Relaxed surfaces of AgPb3SiSe4Br3 (P63)

Miller indices refer to the conventional cell with roughly a = 11.4 Å, c = 6.2 Å. A slab's termination, or an adsorbate's site, needn't be the most stable one. Unless it was free, the lattice is the bulk crystal's, which may come from another functional.

A (10-10) slab (4 Ag, 12 Br, 12 Pb, 16 Se and 4 Si atoms), relaxed in r2SCAN:
48
Lattice="6.1981 0 0 0 11.456 0 0 0 34.2624" pbc="T T F"
Br 4.442 8.679 7.254
Ag 4.658 10.998 8.138
Se 5.279 5.223 8.409
Pb 0.654 7.715 8.721
Br 4.144 1.854 8.984
Br 1.112 10.746 9.538
Pb 0.697 3.169 9.737
Si 4.49 5.682 10.483
Se 2.239 5.665 10.566
Se 5.264 7.751 11.114
Pb 3.639 10.908 11.182
Se 5.336 4.107 11.934
Se 2.111 1.594 12.43
Pb 0.737 6.293 13.132
Se 2.109 9.428 13.184
Si 1.295 -0.001 13.861
Se 5.244 0 13.856
Br 4.071 6.404 14.529
Pb 3.775 2.543 14.688
Br 0.973 3.92 15.303
Pb 3.775 9.449 15.62
Se 2.147 0.43 15.94
Br 0.961 8.208 16.459
Ag 4.36 5.752 17.048
Ag 1.261 5.704 17.214
Br 4.06 3.248 17.803
Se 5.246 11.026 18.322
Pb 0.676 2.007 18.642
Br 4.072 7.536 18.959
Pb 0.676 8.913 19.575
Br 0.971 5.052 19.733
Se 2.145 0 20.406
Si 4.394 0.001 20.401
Se 5.208 2.028 21.078
Pb 3.836 5.163 21.131
Se 5.21 9.863 21.832
Se 2.237 7.349 22.328
Pb 0.54 0.548 23.08
Se 2.165 3.705 23.148
Se 5.338 5.791 23.696
Si 1.391 5.774 23.779
Pb 3.796 8.287 24.526
Br 4.211 0.71 24.724
Br 1.045 9.602 25.279
Pb 3.753 3.741 25.541
Se 2.179 6.233 25.854
Ag 1.559 0.458 26.125
Br 1.343 2.777 27.008

A (10-10) slab (4 Ag, 12 Br, 12 Pb, 16 Se and 4 Si atoms), relaxed in r2SCAN:
48
Lattice="6.1981 0 0 0 11.456 0 0 0 36.2283" pbc="T T F"
Pb 4.154 11.071 7.84
Se 2.187 1.546 8.48
Se 2.269 9.429 9.158
Si 1.48 11.422 9.972
Se 5.435 0.012 10.296
Br 3.992 6.225 10.639
Pb 3.567 2.729 10.985
Br 0.841 3.695 11.418
Pb 3.762 9.105 11.731
Se 2.342 0.324 12.049
Br 0.951 8.286 12.475
Ag 1.204 5.735 13.005
Ag 4.315 5.731 13.149
Br 4.02 3.219 13.961
Se 5.273 11.038 14.394
Pb 0.727 1.989 14.691
Br 4.078 7.615 14.962
Br 0.975 5.117 15.594
Pb 0.719 8.933 15.639
Se 2.204 0.014 16.503
Si 4.464 0.008 16.486
Pb 3.765 5.184 17.085
Se 5.285 2.03 17.172
Se 5.276 9.854 17.896
Se 2.177 7.33 18.333
Pb 0.666 0.544 19.144
Se 2.186 3.698 19.056
Si 1.364 5.72 19.743
Se 5.303 5.714 19.726
Br 4.074 0.612 20.634
Pb 3.818 8.251 20.589
Br 0.979 9.57 21.266
Pb 3.826 3.739 21.537
Se 2.174 6.146 21.835
Br 0.921 2.509 22.267
Ag 1.216 11.453 23.079
Ag 4.303 11.449 23.223
Br 4.05 8.898 23.753
Se 5.441 5.404 24.179
Pb 0.663 8.079 24.498
Br 3.94 2.033 24.81
Pb 0.468 2.999 25.244
Br 0.893 10.959 25.589
Se 2.336 5.716 25.932
Si 4.579 5.762 26.257
Se 5.368 7.755 27.07
Se 5.286 4.182 27.748
Pb 1.055 6.113 28.388

A (11-21) slab (6 Ag, 18 Br, 18 Pb, 24 Se and 6 Si atoms), relaxed in r2SCAN with the first 30 atoms held:
72
Lattice="13.0252 0 0 -2.0886 12.8567 0 0 0 28.6018" pbc="T T F"
Br 4.332 7.905 11.417
Br 3.993 1.882 12.052
Se 10.872 3.633 12.11
Br 7.108 4.457 12.312
Pb 5.774 10.562 12.358
Si 10.115 1.683 13.039
Ag 5.042 5.927 12.988
Se 11.614 7.489 12.978
Pb 1.501 7.904 12.978
Br 8.015 8.335 13.046
Pb 0.491 2.941 13.211
Se 0.44 10.726 13.611
Se 11.918 0.569 13.902
Pb 10.51 9.991 14.074
Pb 9.5 5.028 14.307
Se 3.683 12.365 14.52
Br 3.26 4.919 14.629
Se 8.727 2.224 14.775
Pb 5.227 2.37 14.927
Ag 6.516 7.66 15.091
Si 1.514 11.988 15.142
Se 2.581 1.163 15.393
Br 4.167 8.797 15.363
Br 7.282 11.372 15.623
Se 11.991 3.888 15.714
Br 6.942 5.349 16.259
Se 0.796 7.1 16.317
Br 10.057 7.925 16.519
Pb 10.812 1.173 16.565
Se 1.538 10.956 17.185
Br 1.748 4.899 7.136
Se 4.044 9.263 7.292
Se 5.705 12.59 7.742
Br 3.692 0.855 8.235
Si 4.945 10.662 8.719
Ag 1.971 2.925 8.793
Br 5.361 5.165 8.831
Pb 2.893 7.003 8.751
Pb 8.194 12.406 9.297
Se 10.316 7.114 9.455
Pb 6.103 1.223 9.682
Se 6.93 9.893 9.734
Se 0.58 8.845 10.246
Br 0.424 1.436 10.412
Pb 7.643 6.959 10.365
Se 3.632 11.366 10.524
Ag 3.868 4.174 10.739
Pb 0.225 11.764 10.803
Si 11.424 8.423 10.875
Se 10.543 10.544 11.165
Br 1.471 5.282 11.278
Se 8.848 0.471 11.577
Pb 4.465 11.38 17.122
Ag 7.858 9.293 17.175
Si 0.082 5.114 17.291
Pb 3.455 6.126 17.293
Br 10.945 11.936 17.462
Se 5.592 1.459 17.776
Se 1.867 3.977 18.134
Pb 2.756 0.796 18.174
Pb -0.911 8.235 18.549
Br 5.966 8.444 18.749
Se 8.701 3.133 18.849
Se 11.748 5.576 19.037
Pb 7.814 6.052 19.014
Ag 9.4 10.712 19.187
Br 7.181 12.179 19.402
Si 6.512 2.739 19.469
Se 5.452 4.71 19.743
Br 9.782 8.568 20.526
Pb 9.208 1.581 21.132
Se 6.495 1.511 21.356

A (12-30) slab (6 Ag, 18 Br, 18 Pb, 24 Se and 6 Si atoms), relaxed in r2SCAN with the first 40 atoms held:
72
Lattice="6.1981 0 0 0 30.3098 0 0 0 29.7476" pbc="T T F"
Br 1 24.252 11.281
Se 2.193 27.853 11.99
Se 2.193 6.974 12.313
Se 2.215 15.155 12.374
Si 4.472 15.155 12.374
Br 1 1 12.542
Br 4.099 3.602 12.699
Se 2.193 10.638 12.819
Se 5.292 13.176 13.179
Br 1 20.213 13.299
Br 4.099 22.815 13.456
Si 1.373 8.66 13.624
Se 5.314 8.66 13.624
Se 5.292 16.841 13.685
Se 5.292 26.272 14.008
Pb 0.713 23.855 14.476
Pb 3.812 6.171 14.64
Pb 3.812 19.849 14.71
Br 4.099 29.873 14.717
Ag 1.298 2.165 14.874
Ag 4.397 2.165 14.874
Br 1 4.767 15.03
Pb 0.713 14.791 15.038
Pb 0.713 28.469 15.107
Pb 3.812 10.785 15.271
Se 2.193 8.368 15.74
Se 2.193 17.798 16.063
Se 2.215 25.98 16.124
Si 4.472 25.98 16.124
Br 1 11.824 16.292
Br 4.099 14.427 16.448
Se 2.193 21.463 16.569
Se 5.292 24.001 16.929
Br 1 0.728 17.049
Br 4.099 3.33 17.206
Si 1.373 19.485 17.374
Se 5.314 19.485 17.374
Se 5.292 27.666 17.435
Se 5.292 6.787 17.758
Br 4.099 10.388 18.467
Pb 4.05 28.508 7.746
Se 2.184 26.538 8.52
Br 3.915 23.274 8.786
Se 2.126 30.154 9.009
Br 0.863 20.163 9.168
Si 1.389 28.188 9.896
Ag 4.671 21.19 9.992
Se 5.195 15.34 10.225
Se 5.346 28.1 10.185
Pb 3.695 25.388 10.826
Pb 0.789 13.272 10.899
Ag 2.043 21.763 10.983
Br 3.948 19.016 11.228
Pb 3.855 8.963 11.256
Pb 0.52 18.014 11.318
Pb 3.6 0.097 11.772
Pb 0.501 4.233 17.975
Pb 3.619 16.626 18.43
Br 0.849 15.623 18.52
Pb 0.756 25.677 18.492
Ag 5.142 12.877 18.764
Pb 3.888 21.367 18.848
Pb 0.596 9.252 18.922
Se 2.096 19.3 19.523
Se 2.247 6.54 19.562
Ag 1.572 13.45 19.755
Si 4.488 6.452 19.852
Br 3.962 14.477 20.58
Se 5.225 4.486 20.738
Br 0.816 11.366 20.962
Se 5.283 8.102 21.228
Pb 0.951 6.132 22.001
